Relaxed surfaces of BaAg3Si (P4/nmm)

Miller indices refer to the conventional cell with roughly a = 6.6 Å, c = 5.5 Å. A slab's termination, or an adsorbate's site, needn't be the most stable one. Unless it was free, the lattice is the bulk crystal's, which may come from another functional.

A (201) slab (18 Ag, 6 Ba and 6 Si atoms), relaxed in RPBE:
30
Lattice="6.6245 0 0 0 13.0749 0 0 0 23.1574" pbc="T T F"
Si 1.656 2.621 8.162
Ba 4.968 3.916 8.345
Ag 4.968 9.691 8.289
Ba 1.656 10.694 8.686
Ag 3.358 0.857 8.841
Ag 6.579 0.857 8.841
Ag 3.548 7.264 8.846
Ag 6.389 7.264 8.846
Ag 1.656 4.956 9.173
Si 4.968 11.994 9.544
Si 1.656 7.415 10.604
Ag 4.968 1.553 11.206
Ba 1.656 2.353 11.605
Ag 0 5.611 11.579
Ag 3.312 5.611 11.579
Ba 4.968 8.868 11.553
Ag 0 12.148 11.579
Ag 3.312 12.148 11.579
Ag 1.656 9.669 11.951
Si 4.968 3.806 12.553
Si 1.656 12.303 13.613
Ag 4.968 6.265 13.984
Ag 0.235 3.957 14.311
Ag 3.077 3.957 14.311
Ag 0.045 10.364 14.316
Ag 3.267 10.364 14.316
Ba 4.968 0.528 14.471
Ba 1.656 7.305 14.813
Ag 1.656 1.53 14.869
Si 4.968 8.601 14.996

A (201) slab with H added as an adsorbate (18 Ag, 6 Ba, 1 H and 6 Si atoms), relaxed in RPBE with the first 18 atoms held:
31
Lattice="6.6245 0 0 0 13.0749 0 0 0 23.1574" pbc="T T F"
Si 1.656 2.621 6.912
Ag 4.968 9.691 7.039
Ba 4.968 3.916 7.095
Ba 1.656 10.694 7.436
Ag 3.358 0.857 7.591
Ag 6.579 0.857 7.591
Ag 3.548 7.264 7.596
Ag 6.389 7.264 7.596
Ag 1.656 4.956 7.923
Si 4.968 11.994 8.294
Si 1.656 7.415 9.354
Ag 4.968 1.553 9.956
Ag 0 5.611 10.329
Ag 3.312 5.611 10.329
Ba 4.968 8.868 10.303
Ag 0 12.148 10.329
Ag 3.312 12.148 10.329
Ba 1.656 2.353 10.355
Ag 1.656 9.697 10.635
Si 4.968 3.83 11.319
Si 1.656 12.382 12.357
Ag 4.968 6.256 12.701
Ag 0.081 10.437 13.025
Ag 3.232 10.437 13.024
Ag 0.235 3.971 13.081
Ag 3.078 3.97 13.081
Ba 4.969 0.631 13.221
Ba 1.656 7.271 13.272
Si 4.969 8.663 13.642
Ag 1.656 1.566 13.653
H 4.967 8.525 15.166

A (201) slab with H added as an adsorbate (18 Ag, 6 Ba, 1 H and 6 Si atoms), relaxed in RPBE with the first 18 atoms held:
31
Lattice="6.6245 0 0 0 13.0749 0 0 0 23.1574" pbc="T T F"
Si 1.656 2.621 6.912
Ag 4.968 9.691 7.039
Ba 4.968 3.916 7.095
Ba 1.656 10.694 7.436
Ag 3.358 0.857 7.591
Ag 6.579 0.857 7.591
Ag 3.548 7.264 7.596
Ag 6.389 7.264 7.596
Ag 1.656 4.956 7.923
Si 4.968 11.994 8.294
Si 1.656 7.415 9.354
Ag 4.968 1.553 9.956
Ag 0 5.611 10.329
Ag 3.312 5.611 10.329
Ba 4.968 8.868 10.303
Ag 0 12.148 10.329
Ag 3.312 12.148 10.329
Ba 1.656 2.353 10.355
Ag 1.656 9.676 10.704
Si 4.968 3.787 11.386
Si 1.656 12.267 12.321
Ag 4.968 6.308 12.722
Ag 0.214 4.023 13.096
Ag 3.098 4.023 13.096
Ag 0.011 10.404 13.051
Ag 3.302 10.404 13.051
Ba 4.968 0.562 13.219
Ag 1.656 1.471 13.61
Ba 1.656 7.42 13.608
Si 4.968 8.63 13.754
H 1.656 4.739 14.059

A (201) slab with OH added as an adsorbate (18 Ag, 6 Ba, 1 H, 1 O and 6 Si atoms), relaxed in RPBE with the first 18 atoms held:
32
Lattice="6.6245 0 0 0 13.0749 0 0 0 23.1574" pbc="T T F"
Si 1.656 2.621 6.912
Ag 4.968 9.691 7.039
Ba 4.968 3.916 7.095
Ba 1.656 10.694 7.436
Ag 3.358 0.857 7.591
Ag 6.579 0.857 7.591
Ag 3.548 7.264 7.596
Ag 6.389 7.264 7.596
Ag 1.656 4.956 7.923
Si 4.968 11.994 8.294
Si 1.656 7.415 9.354
Ag 4.968 1.553 9.956
Ag 0 5.611 10.329
Ag 3.312 5.611 10.329
Ba 4.968 8.868 10.303
Ag 0 12.148 10.329
Ag 3.312 12.148 10.329
Ba 1.656 2.353 10.355
Ag 1.659 9.678 10.637
Si 4.967 3.823 11.312
Si 1.659 12.407 12.363
Ag 4.964 6.272 12.657
Ag 0.077 10.443 12.978
Ag 3.231 10.437 12.999
Ag 0.231 3.982 13.075
Ag 3.078 3.983 13.075
Ba 4.967 0.638 13.208
Ba 1.648 7.268 13.332
Si 4.974 8.666 13.624
Ag 1.655 1.585 13.656
O 5.021 8.336 15.34
H 5.024 9.149 15.87

A (201) slab with O added as an adsorbate (24 Ag, 8 Ba, 1 O and 8 Si atoms), relaxed in r2SCAN with the first 20 atoms held:
41
Lattice="6.427 0 0 0 12.9266 0 0 0 25.7314" pbc="T T F"
Si 1.607 2.871 6.959
Ba 4.82 4.098 6.96
Ag 4.82 9.662 6.99
Ba 1.607 10.707 7.243
Ag 0.03 1.018 7.542
Ag 3.183 1.018 7.542
Ag 3.435 7.367 7.643
Ag 6.205 7.367 7.643
Ag 1.607 5.152 7.955
Si 4.82 11.991 7.983
Si 1.607 7.578 9.419
Ag 4.82 1.832 9.708
Ag 3.227 12.271 10
Ag 6.414 12.271 10
Ag 3.365 5.803 10.149
Ag 6.275 5.803 10.149
Ba 1.607 2.603 10.341
Ba 4.82 9.061 10.29
Ag 1.607 9.927 10.643
Si 4.82 3.95 11.222
Si 1.609 12.331 12
Ag 4.833 6.357 12.574
Ba 1.608 7.221 12.923
Ba 4.841 0.749 12.966
Ag 0.186 10.458 13.055
Ag 3.062 10.478 13.07
Ag 6.419 3.992 13.232
Ag 3.154 4.062 13.171
Ag 1.606 1.475 13.582
Si 4.833 8.688 13.788
Si 1.559 4.318 15.227
Ag 4.87 11.148 15.164
Ag 3.307 2.471 15.541
Ag 3.005 8.944 15.559
Ag 0.245 8.96 15.563
Ag 6.338 2.371 15.759
Ba 4.803 5.655 15.954
Ag 1.593 6.653 16.219
Si 4.687 0.482 16.251
Ba 1.76 12.206 16.699
O 3.886 0.068 17.601

A (201) slab with O added as an adsorbate (24 Ag, 8 Ba, 1 O and 8 Si atoms), relaxed in r2SCAN with the first 20 atoms held:
41
Lattice="6.427 0 0 0 12.9266 0 0 0 25.7314" pbc="T T F"
Si 1.607 2.871 6.959
Ba 4.82 4.098 6.96
Ag 4.82 9.662 6.99
Ba 1.607 10.707 7.243
Ag 0.03 1.018 7.542
Ag 3.183 1.018 7.542
Ag 3.435 7.367 7.643
Ag 6.205 7.367 7.643
Ag 1.607 5.152 7.955
Si 4.82 11.991 7.983
Si 1.607 7.578 9.419
Ag 4.82 1.832 9.708
Ag 3.227 12.271 10
Ag 6.414 12.271 10
Ag 3.365 5.803 10.149
Ag 6.275 5.803 10.149
Ba 1.607 2.603 10.341
Ba 4.82 9.061 10.29
Ag 1.607 9.927 10.643
Si 4.82 3.95 11.222
Si 1.607 12.321 11.987
Ag 4.82 6.351 12.579
Ba 1.607 7.225 12.93
Ba 4.82 0.764 12.979
Ag 0.171 10.466 13.063
Ag 3.042 10.466 13.063
Ag 0.017 4.02 13.215
Ag 3.197 4.02 13.215
Ag 1.607 1.454 13.553
Si 4.82 8.675 13.797
Ag 4.82 11.148 15.133
Si 1.607 4.34 15.224
Ag 0.231 8.981 15.569
Ag 2.982 8.981 15.569
Ag 3.241 2.381 15.651
Ag 6.4 2.381 15.651
Ba 4.82 5.639 15.957
Si 4.82 0.476 16.234
Ag 1.607 6.675 16.221
Ba 1.607 12.263 16.763
O 4.82 12.829 17.727

A (201) slab with O2H added as an adsorbate (24 Ag, 8 Ba, 1 H, 2 O and 8 Si atoms), relaxed in r2SCAN with the first 20 atoms held:
43
Lattice="6.427 0 0 0 12.9266 0 0 0 25.7314" pbc="T T F"
Si 1.607 2.871 6.959
Ba 4.82 4.098 6.96
Ag 4.82 9.662 6.99
Ba 1.607 10.707 7.243
Ag 0.03 1.018 7.542
Ag 3.183 1.018 7.542
Ag 3.435 7.367 7.643
Ag 6.205 7.367 7.643
Ag 1.607 5.152 7.955
Si 4.82 11.991 7.983
Si 1.607 7.578 9.419
Ag 4.82 1.832 9.708
Ag 3.227 12.271 10
Ag 6.414 12.271 10
Ag 3.365 5.803 10.149
Ag 6.275 5.803 10.149
Ba 1.607 2.603 10.341
Ba 4.82 9.061 10.29
Ag 1.607 9.927 10.643
Si 4.82 3.95 11.222
Si 1.599 12.316 11.996
Ag 4.821 6.334 12.587
Ba 4.822 0.717 12.913
Ba 1.618 7.197 12.951
Ag 0.148 10.449 13.109
Ag 3.033 10.469 13.106
Ag 0.023 3.973 13.223
Ag 3.202 3.968 13.222
Ag 1.609 1.435 13.57
Si 4.737 8.677 13.769
Si 1.626 4.236 15.222
Ag 4.864 11.144 15.293
Ag 0.141 8.796 15.528
Ag 3.267 2.301 15.682
Ag 6.409 2.317 15.684
Ag 3.094 8.898 15.678
Ba 4.822 5.548 16.014
Ag 1.587 6.582 16.19
Si 4.854 0.488 16.289
Ba 1.685 12.11 16.843
O 2.861 10.069 17.63
H 1.22 9.066 17.809
O 1.544 9.875 18.262

A (201) slab with O2H added as an adsorbate (24 Ag, 8 Ba, 1 H, 2 O and 8 Si atoms), relaxed in r2SCAN with the first 20 atoms held:
43
Lattice="6.427 0 0 0 12.9266 0 0 0 25.7314" pbc="T T F"
Si 1.607 2.871 6.959
Ba 4.82 4.098 6.96
Ag 4.82 9.662 6.99
Ba 1.607 10.707 7.243
Ag 0.03 1.018 7.542
Ag 3.183 1.018 7.542
Ag 3.435 7.367 7.643
Ag 6.205 7.367 7.643
Ag 1.607 5.152 7.955
Si 4.82 11.991 7.983
Si 1.607 7.578 9.419
Ag 4.82 1.832 9.708
Ag 3.227 12.271 10
Ag 6.414 12.271 10
Ag 3.365 5.803 10.149
Ag 6.275 5.803 10.149
Ba 1.607 2.603 10.341
Ba 4.82 9.061 10.29
Ag 1.607 9.927 10.643
Si 4.82 3.95 11.222
Si 1.607 12.318 11.965
Ag 4.82 6.3 12.595
Ba 4.82 0.802 12.913
Ba 1.607 7.198 12.939
Ag 0.122 10.515 13.058
Ag 3.091 10.515 13.058
Ag 0.042 3.999 13.261
Ag 3.172 3.999 13.261
Ag 1.606 1.387 13.581
Si 4.82 8.678 13.655
Si 1.607 4.485 15.281
Ag 4.82 11.35 15.282
Ag 3.29 8.919 15.529
Ag 6.351 8.919 15.528
Ag 0.09 2.377 15.733
Ag 3.126 2.377 15.733
Ba 4.821 5.449 16.086
Si 4.823 0.658 16.297
Ag 1.607 6.766 16.321
O 1.607 8.925 16.845
Ba 1.617 11.561 17.451
O 1.789 11.764 19.656
H 1.875 11.828 20.607

A (201) slab (24 Ag, 8 Ba and 8 Si atoms), relaxed in r2SCAN with the first 20 atoms held:
40
Lattice="6.427 0 0 0 12.9266 0 0 0 25.7314" pbc="T T F"
Si 1.607 2.871 6.959
Ba 4.82 4.098 6.96
Ag 4.82 9.662 6.99
Ba 1.607 10.707 7.243
Ag 0.03 1.018 7.542
Ag 3.183 1.018 7.542
Ag 3.435 7.367 7.643
Ag 6.205 7.367 7.643
Ag 1.607 5.152 7.955
Si 4.82 11.991 7.983
Si 1.607 7.578 9.419
Ag 4.82 1.832 9.708
Ag 3.227 12.271 10
Ag 6.414 12.271 10
Ag 3.365 5.803 10.149
Ag 6.275 5.803 10.149
Ba 1.607 2.603 10.341
Ba 4.82 9.061 10.29
Ag 1.607 9.927 10.643
Si 4.82 3.95 11.222
Si 1.608 12.312 12.017
Ag 4.82 6.341 12.586
Ba 4.822 0.738 12.901
Ba 1.607 7.203 12.935
Ag 0.156 10.458 13.091
Ag 3.061 10.46 13.088
Ag 0.02 3.997 13.23
Ag 3.194 3.997 13.23
Ag 1.608 1.499 13.531
Si 4.821 8.682 13.81
Si 1.607 4.284 15.252
Ag 4.822 11.122 15.287
Ag 0.224 8.909 15.587
Ag 2.994 8.91 15.586
Ag 3.237 2.326 15.696
Ag 6.407 2.325 15.696
Ba 4.823 5.571 15.986
Ag 1.61 6.613 16.23
Si 4.821 0.481 16.279
Ba 1.609 12.165 16.278

A (201) slab with C added as an adsorbate (18 Ag, 6 Ba, 1 C and 6 Si atoms), relaxed in RPBE with the first 18 atoms held:
31
Lattice="6.6245 0 0 0 13.0749 0 0 0 23.1574" pbc="T T F"
Si 1.656 2.621 6.912
Ag 4.968 9.691 7.039
Ba 4.968 3.916 7.095
Ba 1.656 10.694 7.436
Ag 3.358 0.857 7.591
Ag 6.579 0.857 7.591
Ag 3.548 7.264 7.596
Ag 6.389 7.264 7.596
Ag 1.656 4.956 7.923
Si 4.968 11.994 8.294
Si 1.656 7.415 9.354
Ag 4.968 1.553 9.956
Ag 0 5.611 10.329
Ag 3.312 5.611 10.329
Ba 4.968 8.868 10.303
Ag 0 12.148 10.329
Ag 3.312 12.148 10.329
Ba 1.656 2.353 10.355
Ag 1.685 9.678 10.663
Si 4.926 3.766 11.26
Si 1.816 12.448 12.339
Ag 4.761 6.01 12.784
Ag 0.205 10.708 12.935
Ag 0.141 3.907 13.074
Ag 2.95 3.92 13.057
Ag 3.339 10.489 13.08
Ba 4.959 0.665 13.261
Ba 1.15 7.364 13.35
C 5.333 9.375 13.414
Ag 1.631 1.552 13.694
Si 4.284 8.135 14.053

A (201) slab with C added as an adsorbate (18 Ag, 6 Ba, 1 C and 6 Si atoms), relaxed in RPBE with the first 18 atoms held:
31
Lattice="6.6245 0 0 0 13.0749 0 0 0 23.1574" pbc="T T F"
Si 1.656 2.621 6.912
Ag 4.968 9.691 7.039
Ba 4.968 3.916 7.095
Ba 1.656 10.694 7.436
Ag 3.358 0.857 7.591
Ag 6.579 0.857 7.591
Ag 3.548 7.264 7.596
Ag 6.389 7.264 7.596
Ag 1.656 4.956 7.923
Si 4.968 11.994 8.294
Si 1.656 7.415 9.354
Ag 4.968 1.553 9.956
Ag 0 5.611 10.329
Ag 3.312 5.611 10.329
Ba 4.968 8.868 10.303
Ag 0 12.148 10.329
Ag 3.312 12.148 10.329
Ba 1.656 2.353 10.355
Ag 1.643 9.7 10.702
Si 4.98 3.763 11.271
Si 1.674 12.551 12.27
Ag 4.987 6.054 12.667
Ag 0.236 3.942 13.083
Ag 3.077 3.932 13.057
Ag 3.29 10.743 13.09
C 4.354 7.998 13.185
Ba 5.006 0.649 13.267
Ag 0.474 10.608 13.317
Ba 1.694 7.292 13.356
Ag 1.677 1.606 13.698
Si 5.152 9.34 13.982

A (201) slab (18 Ag, 6 Ba and 6 Si atoms), relaxed in RPBE with the first 18 atoms held:
30
Lattice="6.6245 0 0 0 13.0749 0 0 0 23.1574" pbc="T T F"
Si 1.656 2.621 6.912
Ag 4.968 9.691 7.039
Ba 4.968 3.916 7.095
Ba 1.656 10.694 7.436
Ag 3.358 0.857 7.591
Ag 6.579 0.857 7.591
Ag 3.548 7.264 7.596
Ag 6.389 7.264 7.596
Ag 1.656 4.956 7.923
Si 4.968 11.994 8.294
Si 1.656 7.415 9.354
Ag 4.968 1.553 9.956
Ag 0 5.611 10.329
Ag 3.312 5.611 10.329
Ba 4.968 8.868 10.303
Ag 0 12.148 10.329
Ag 3.312 12.148 10.329
Ba 1.656 2.353 10.355
Ag 1.657 9.676 10.698
Si 4.966 3.807 11.301
Si 1.653 12.307 12.37
Ag 4.964 6.252 12.734
Ag 0.23 3.946 13.065
Ag 3.078 3.948 13.068
Ag 0.035 10.372 13.066
Ag 3.264 10.369 13.068
Ba 4.965 0.555 13.227
Ba 1.656 7.295 13.524
Ag 1.655 1.527 13.622
Si 4.962 8.594 13.732

A (201) slab with O added as an adsorbate (18 Ag, 6 Ba, 1 O and 6 Si atoms), relaxed in RPBE with the first 18 atoms held:
31
Lattice="6.6245 0 0 0 13.0749 0 0 0 23.1574" pbc="T T F"
Si 1.656 2.621 6.912
Ag 4.968 9.691 7.039
Ba 4.968 3.916 7.095
Ba 1.656 10.694 7.436
Ag 3.358 0.857 7.591
Ag 6.579 0.857 7.591
Ag 3.548 7.264 7.596
Ag 6.389 7.264 7.596
Ag 1.656 4.956 7.923
Si 4.968 11.994 8.294
Si 1.656 7.415 9.354
Ag 4.968 1.553 9.956
Ag 0 5.611 10.329
Ag 3.312 5.611 10.329
Ba 4.968 8.868 10.303
Ag 0 12.148 10.329
Ag 3.312 12.148 10.329
Ba 1.656 2.353 10.355
Ag 1.628 9.621 10.749
Si 4.975 3.798 11.285
Si 1.587 12.379 12.369
Ag 5.043 6.308 12.631
Ag 3.355 10.544 12.847
Ag 0.254 4.025 13.053
Ag 3.097 4.01 13.052
Ba 4.977 0.67 13.232
Ag 6.623 10.433 13.173
Ag 1.651 1.602 13.626
Si 4.854 8.627 13.706
Ba 1.886 7.415 14.073
O 3.984 8.239 15.052

A (201) slab with O added as an adsorbate (18 Ag, 6 Ba, 1 O and 6 Si atoms), relaxed in RPBE with the first 18 atoms held:
31
Lattice="6.6245 0 0 0 13.0749 0 0 0 23.1574" pbc="T T F"
Si 1.656 2.621 6.912
Ag 4.968 9.691 7.039
Ba 4.968 3.916 7.095
Ba 1.656 10.694 7.436
Ag 3.358 0.857 7.591
Ag 6.579 0.857 7.591
Ag 3.548 7.264 7.596
Ag 6.389 7.264 7.596
Ag 1.656 4.956 7.923
Si 4.968 11.994 8.294
Si 1.656 7.415 9.354
Ag 4.968 1.553 9.956
Ag 0 5.611 10.329
Ag 3.312 5.611 10.329
Ba 4.968 8.868 10.303
Ag 0 12.148 10.329
Ag 3.312 12.148 10.329
Ba 1.656 2.353 10.355
Ag 1.656 9.617 10.694
Si 4.968 3.791 11.274
Si 1.656 12.425 12.362
Ag 4.968 6.318 12.602
Ag 0.237 4.059 13.045
Ag 3.076 4.059 13.045
Ag 0.054 10.447 12.97
Ag 3.258 10.447 12.97
Ba 4.968 0.655 13.228
Ag 1.656 1.642 13.631
Si 4.968 8.64 13.688
Ba 1.656 7.421 14.015
O 4.968 8.143 15.223

A (201) slab with CO added as an adsorbate (18 Ag, 6 Ba, 1 C, 1 O and 6 Si atoms), relaxed in RPBE with the first 18 atoms held:
32
Lattice="6.6245 0 0 0 13.0749 0 0 0 23.1574" pbc="T T F"
Si 1.656 2.621 6.912
Ag 4.968 9.691 7.039
Ba 4.968 3.916 7.095
Ba 1.656 10.694 7.436
Ag 3.358 0.857 7.591
Ag 6.579 0.857 7.591
Ag 3.548 7.264 7.596
Ag 6.389 7.264 7.596
Ag 1.656 4.956 7.923
Si 4.968 11.994 8.294
Si 1.656 7.415 9.354
Ag 4.968 1.553 9.956
Ag 0 5.611 10.329
Ag 3.312 5.611 10.329
Ba 4.968 8.868 10.303
Ag 0 12.148 10.329
Ag 3.312 12.148 10.329
Ba 1.656 2.353 10.355
Ag 1.657 9.681 10.676
Si 4.968 3.824 11.312
Si 1.656 12.375 12.368
Ag 4.969 6.208 12.71
Ag 0.236 3.961 13.094
Ag 3.076 3.961 13.094
Ag 0.083 10.469 13.052
Ag 3.228 10.469 13.056
Ba 4.968 0.68 13.242
Ba 1.656 7.217 13.219
Si 4.968 8.65 13.628
Ag 1.656 1.558 13.666
C 4.986 8.61 15.425
O 4.998 8.544 16.602

A (201) slab with CO added as an adsorbate (18 Ag, 6 Ba, 1 C, 1 O and 6 Si atoms), relaxed in RPBE with the first 18 atoms held:
32
Lattice="6.6245 0 0 0 13.0749 0 0 0 23.1574" pbc="T T F"
Si 1.656 2.621 6.912
Ag 4.968 9.691 7.039
Ba 4.968 3.916 7.095
Ba 1.656 10.694 7.436
Ag 3.358 0.857 7.591
Ag 6.579 0.857 7.591
Ag 3.548 7.264 7.596
Ag 6.389 7.264 7.596
Ag 1.656 4.956 7.923
Si 4.968 11.994 8.294
Si 1.656 7.415 9.354
Ag 4.968 1.553 9.956
Ag 0 5.611 10.329
Ag 3.312 5.611 10.329
Ba 4.968 8.868 10.303
Ag 0 12.148 10.329
Ag 3.312 12.148 10.329
Ba 1.656 2.353 10.355
Ag 1.656 9.653 10.603
Si 4.968 3.778 11.262
Si 1.656 12.476 12.314
Ag 4.968 6.227 12.773
Ag 0.19 10.476 12.95
Ag 3.123 10.476 12.95
Ag 0.22 3.984 13.056
Ag 3.092 3.984 13.056
Ba 1.656 7.258 13.269
Ba 4.968 0.445 13.429
Ag 1.656 1.617 13.659
Si 4.968 8.904 13.782
C 4.968 10.418 14.804
O 4.968 11.314 15.618

A (201) slab with N added as an adsorbate (18 Ag, 6 Ba, 1 N and 6 Si atoms), relaxed in RPBE with the first 18 atoms held:
31
Lattice="6.6245 0 0 0 13.0749 0 0 0 23.1574" pbc="T T F"
Si 1.656 2.621 6.912
Ag 4.968 9.691 7.039
Ba 4.968 3.916 7.095
Ba 1.656 10.694 7.436
Ag 3.358 0.857 7.591
Ag 6.579 0.857 7.591
Ag 3.548 7.264 7.596
Ag 6.389 7.264 7.596
Ag 1.656 4.956 7.923
Si 4.968 11.994 8.294
Si 1.656 7.415 9.354
Ag 4.968 1.553 9.956
Ag 0 5.611 10.329
Ag 3.312 5.611 10.329
Ba 4.968 8.868 10.303
Ag 0 12.148 10.329
Ag 3.312 12.148 10.329
Ba 1.656 2.353 10.355
Ag 1.721 9.675 10.609
Si 4.91 3.78 11.248
Si 1.751 12.55 12.362
Ag 4.684 6.013 12.843
Ag 0.184 10.757 12.911
N 5.979 8.831 13.016
Ag 0.117 3.925 13.057
Ag 2.955 3.884 13.079
Ag 3.027 10.386 13.134
Ba 4.907 0.686 13.244
Ba 1.335 7.262 13.376
Ag 1.567 1.599 13.745
Si 4.493 8.372 13.671

A (201) slab with N added as an adsorbate (18 Ag, 6 Ba, 1 N and 6 Si atoms), relaxed in RPBE with the first 18 atoms held:
31
Lattice="6.6245 0 0 0 13.0749 0 0 0 23.1574" pbc="T T F"
Si 1.656 2.621 6.912
Ag 4.968 9.691 7.039
Ba 4.968 3.916 7.095
Ba 1.656 10.694 7.436
Ag 3.358 0.857 7.591
Ag 6.579 0.857 7.591
Ag 3.548 7.264 7.596
Ag 6.389 7.264 7.596
Ag 1.656 4.956 7.923
Si 4.968 11.994 8.294
Si 1.656 7.415 9.354
Ag 4.968 1.553 9.956
Ag 0 5.611 10.329
Ag 3.312 5.611 10.329
Ba 4.968 8.868 10.303
Ag 0 12.148 10.329
Ag 3.312 12.148 10.329
Ba 1.656 2.353 10.355
Ag 1.656 9.653 10.696
Si 4.968 3.772 11.252
Si 1.656 12.569 12.281
Ag 4.968 5.888 12.696
Ag 0.258 3.882 13.082
Ag 3.054 3.882 13.082
Ag 0.22 10.611 13.076
Ag 3.092 10.611 13.076
Ba 4.968 0.607 13.246
Ba 1.656 7.384 13.486
Ag 1.656 1.567 13.725
Si 4.968 9.212 13.819
N 4.968 7.558 13.91
